Relaxed structures: Pnna BiNbO4(010) on R-3m MgB9N(0001)

2 cells of BiNbO4(010) on 2 of MgB9N(0001), with [100] along [1-210]; the film is strained by −3.6% and −4.8% in the plane and +2.8% along its normal. The learned potential PET-MAD placed the film on the substrate, for up to three pairs of terminations. DFT then relaxed up to 6 Å on each side of the interface, with the rest of the substrate held and the rest of the film rigid, and the same atoms of each slab alone.

The interface (108 B, 16 Bi, 12 Mg, 12 N, 16 Nb and 64 O atoms), relaxed in r2SCAN+rVV10:
228
Lattice="5.4759 0 0 0 9.4845 0 0 0 57.6" pbc="T T F"
Mg 5.45 0.011 7.093
Mg 2.712 4.754 7.093
B 2.739 0.655 7.202
B 1.937 2.05 7.201
B 3.545 2.05 7.189
B 0.001 5.397 7.202
B 0.807 6.793 7.189
B 4.675 6.793 7.201
B 0.871 2.66 8.342
B 4.604 2.657 8.34
B 0 4.17 8.34
B 1.866 7.399 8.34
B 3.608 7.402 8.342
B 2.738 8.912 8.34
N 0.001 0 9.157
N 2.739 4.742 9.157
B 0.001 1.488 9.428
B 1.45 3.998 9.429
B 4.028 3.998 9.427
B 2.739 6.231 9.428
B 1.29 8.74 9.427
B 4.188 8.74 9.429
B 2.738 0.099 10.041
B 1.456 2.321 10.04
B 4.023 2.322 10.041
B 0 4.841 10.041
B 1.285 7.064 10.041
B 4.194 7.063 10.04
N 2.739 1.581 10.388
N 0.001 6.323 10.388
B 0.001 2.143 11.091
B 0.884 3.672 11.091
B 4.594 3.671 11.091
B 2.739 6.886 11.091
B 1.856 8.414 11.091
B 3.622 8.414 11.091
B 0 1.006 12.34
B 1.867 4.239 12.34
B 3.609 4.239 12.34
B 2.738 5.748 12.34
B 0.871 8.981 12.34
B 4.604 8.981 12.34
Mg 2.738 1.581 12.481
Mg 0 6.323 12.481
Mg 0 3.162 13.642
Mg 2.738 7.904 13.642
B 0.871 0.503 13.784
B 4.604 0.503 13.784
B 2.738 3.736 13.784
B 1.867 5.245 13.784
B 3.609 5.245 13.784
B 0 8.478 13.784
B 1.853 1.07 15.038
B 3.623 1.07 15.038
B 2.738 2.603 15.038
B 0.885 5.812 15.038
B 4.591 5.812 15.038
B 0 7.345 15.038
N 0 3.162 15.728
N 2.738 7.904 15.728
B 1.283 2.421 16.068
B 4.193 2.421 16.068
B 0 4.643 16.068
B 1.455 7.163 16.068
B 4.021 7.163 16.068
B 2.738 9.385 16.068
B 1.283 0.741 16.71
B 4.193 0.741 16.71
B 2.738 3.26 16.71
B 1.455 5.483 16.71
B 4.021 5.483 16.71
B 0 8.003 16.71
N 0 0 17.05
N 2.738 4.742 17.05
B 2.738 0.559 17.739
B 1.853 2.092 17.739
B 3.623 2.092 17.739
B 0 5.301 17.739
B 0.885 6.834 17.739
B 4.591 6.834 17.739
B 0.871 2.658 18.994
B 4.604 2.658 18.994
B 0 4.168 18.994
B 1.867 7.401 18.994
B 3.609 7.401 18.994
B 2.738 8.91 18.994
Mg 0 0 19.136
Mg 2.738 4.742 19.136
Mg 2.738 1.581 20.297
Mg 0 6.323 20.297
B 0 2.155 20.438
B 0.871 3.665 20.438
B 4.604 3.665 20.438
B 2.738 6.898 20.438
B 1.867 8.407 20.438
B 3.609 8.407 20.438
B 0.002 1.034 21.69
B 1.856 4.237 21.705
B 3.631 4.232 21.715
B 2.75 5.77 21.706
B 0.882 8.984 21.681
B 4.591 8.983 21.676
N 2.731 1.591 22.388
N 0.004 6.327 22.378
B 1.45 0.843 22.729
B 4.021 0.858 22.705
B 2.739 3.07 22.741
B 1.289 5.595 22.722
B 4.203 5.586 22.746
B 0.002 7.809 22.7
B 1.434 8.65 23.347
B 4.017 8.673 23.327
B 5.468 1.694 23.38
B 1.277 3.904 23.385
B 4.202 3.898 23.416
B 2.749 6.438 23.379
N 0.007 3.164 23.74
N 2.733 7.931 23.68
B 0.865 0.5 24.409
B 4.581 0.508 24.36
B 2.718 3.729 24.43
B 1.84 5.295 24.409
B 3.638 5.267 24.434
B 5.439 8.446 24.377
B 0.597 5.744 25.424
B 5.075 7.215 25.448
B 1.903 1.153 25.54
B 3.606 1.094 25.579
B 2.693 2.565 25.682
Mg 0.29 3.135 26.037
B 4.579 5.694 25.955
Bi 2.711 8.095 26.076
O 3.991 2.239 26.379
Bi 3.313 4.655 27.639
O 5.425 3.745 28.102
O 2.389 6.821 28.193
O 5.31 8.226 28.201
Mg 0.443 6.378 28.279
O 1.764 0.56 29.183
O 4.511 1.223 29.283
O 4.362 5.711 29.394
Nb 0.136 9.14 29.717
O 1.502 5.195 29.758
Nb 0.117 3.987 30.005
Nb 2.834 6.783 30.128
Nb 2.95 1.645 30.2
O 3.804 8.348 30.503
O 1.216 2.615 30.621
O 3.744 3.375 30.566
O 1.149 7.659 30.562
O 0.019 0.222 31.873
O 2.857 1.117 31.995
O 0.017 4.811 31.952
O 2.87 5.978 31.955
Bi 0.904 1.708 33.06
Bi 3.631 4.199 33.064
Bi 0.904 6.451 33.06
Bi 3.631 8.941 33.064
O 1.821 0.225 34.264
O 4.569 0.929 34.275
O 1.821 4.967 34.264
O 4.569 5.671 34.275
O 3.052 2.996 35.33
O 3.052 7.738 35.33
O 0.328 2.9 35.357
O 0.328 7.642 35.357
Nb 4.238 1.786 36.056
Nb 1.499 4.162 36.067
Nb 4.238 6.528 36.056
Nb 1.499 8.904 36.067
O 3.057 0.536 36.775
O 0.308 0.618 36.805
O 3.057 5.278 36.775
O 0.308 5.361 36.805
O 4.56 2.595 37.863
O 1.83 3.302 37.854
O 4.56 7.337 37.863
O 1.83 8.045 37.854
Bi 0.891 1.827 39.057
Bi 3.638 4.082 39.059
Bi 0.891 6.569 39.057
Bi 3.638 8.824 39.059
O 2.704 2.605 40.266
O 5.453 3.317 40.257
O 2.704 7.347 40.266
O 5.453 8.059 40.257
O 4.223 0.547 41.324
O 4.223 5.289 41.324
O 1.469 0.636 41.354
O 1.469 5.379 41.354
Nb 3.033 1.75 42.05
Nb 0.295 4.116 42.063
Nb 3.033 6.492 42.05
Nb 0.295 8.858 42.063
O 1.481 2.916 42.799
O 4.203 3.011 42.767
O 1.481 7.658 42.799
O 4.203 7.754 42.767
O 5.446 0.229 43.855
O 2.715 0.948 43.862
O 5.446 4.971 43.855
O 2.715 5.69 43.862
Bi 0.904 1.708 45.054
Bi 3.631 4.199 45.057
Bi 0.904 6.451 45.054
Bi 3.631 8.941 45.057
O 1.698 0.054 46.13
O 1.698 4.797 46.13
O 4.484 1.049 46.197
O 4.484 5.791 46.197
O 2.456 2.585 47.286
O 5.219 3.249 47.341
O 2.456 7.327 47.286
O 5.219 7.991 47.341
Nb 3.946 1.708 48.024
Nb 1.298 4.04 47.957
Nb 3.946 6.451 48.024
Nb 1.298 8.782 47.957
O 3.101 0.159 48.457
O 3.101 4.901 48.457
O 0.446 0.961 48.569
O 0.446 5.703 48.569
O 1.276 3.455 49.824
O 1.276 8.197 49.824
O 4.124 2.267 49.893
O 4.124 7.009 49.893
Bi 0.522 1.696 50.523
Bi 0.522 6.439 50.523

The strained slab of Pnna BiNbO4(010) alone (16 Bi, 16 Nb and 64 O atoms), relaxed in r2SCAN+rVV10:
96
Lattice="5.4759 0 0 0 9.4845 0 0 0 36" pbc="T T F"
Bi 4.31 4.501 6.547
Bi 4.309 9.244 6.548
O 3.586 2.715 7.217
O 0.72 3.922 7.153
O 3.585 7.458 7.218
O 0.72 8.663 7.153
O 4.4 0.476 8.499
O 4.4 5.218 8.498
O 1.766 1.278 8.569
O 1.765 6.021 8.57
Nb 0.895 4.494 9.021
Nb 0.895 9.236 9.021
Nb 3.553 2.17 9.109
Nb 3.553 6.913 9.109
O 5.128 2.923 9.711
O 5.128 7.665 9.712
O 2.394 3.603 9.761
O 2.394 8.345 9.762
O 0.364 0.405 10.852
O 3.15 1.384 10.92
O 0.364 5.147 10.852
O 3.15 6.126 10.92
Bi 1.235 1.992 12
Bi 3.961 4.483 12.004
Bi 1.235 6.734 12
Bi 3.961 9.225 12.004
O 2.151 0.508 13.204
O 4.899 1.213 13.215
O 2.151 5.251 13.204
O 4.899 5.955 13.215
O 0.658 3.184 14.297
O 3.382 3.28 14.27
O 0.658 7.926 14.297
O 3.382 8.022 14.27
Nb 4.568 2.07 14.996
Nb 1.829 4.446 15.006
Nb 4.568 6.812 14.996
Nb 1.829 9.188 15.006
O 3.387 0.82 15.715
O 0.639 0.902 15.745
O 0.639 5.644 15.745
O 3.387 5.562 15.715
O 4.89 2.879 16.803
O 2.16 3.586 16.794
O 4.89 7.621 16.803
O 2.16 8.329 16.794
Bi 1.221 2.111 17.997
Bi 3.968 4.366 17.999
Bi 1.221 6.853 17.997
Bi 3.968 9.108 17.999
O 3.035 2.889 19.206
O 0.307 3.601 19.197
O 3.035 7.631 19.206
O 0.307 8.343 19.197
O 4.553 0.831 20.264
O 1.799 0.92 20.294
O 4.553 5.573 20.264
O 1.799 5.662 20.294
Nb 3.363 2.034 20.99
Nb 0.625 4.4 21.003
Nb 3.363 6.776 20.99
Nb 0.625 9.142 21.003
O 1.812 3.2 21.739
O 4.534 3.295 21.707
O 1.812 7.942 21.739
O 4.533 8.038 21.707
O 0.3 0.513 22.795
O 3.045 1.232 22.802
O 0.3 5.255 22.795
O 3.045 5.974 22.802
Bi 1.235 1.992 23.994
Bi 3.961 4.483 23.997
Bi 1.235 6.734 23.994
Bi 3.961 9.225 23.997
O 2.028 0.338 25.07
O 4.815 1.333 25.137
O 2.028 5.08 25.07
O 4.815 6.075 25.137
O 2.787 2.869 26.226
O 2.787 7.611 26.226
O 0.074 3.533 26.281
O 0.074 8.275 26.281
Nb 1.628 4.324 26.897
Nb 1.628 9.066 26.897
Nb 4.277 1.992 26.964
Nb 4.277 6.734 26.964
O 3.431 0.443 27.397
O 3.431 5.185 27.397
O 0.776 1.245 27.509
O 0.776 5.987 27.509
O 4.455 2.55 28.833
O 1.607 3.739 28.764
O 4.455 7.293 28.833
O 1.607 8.481 28.764
Bi 0.852 1.98 29.463
Bi 0.852 6.723 29.463
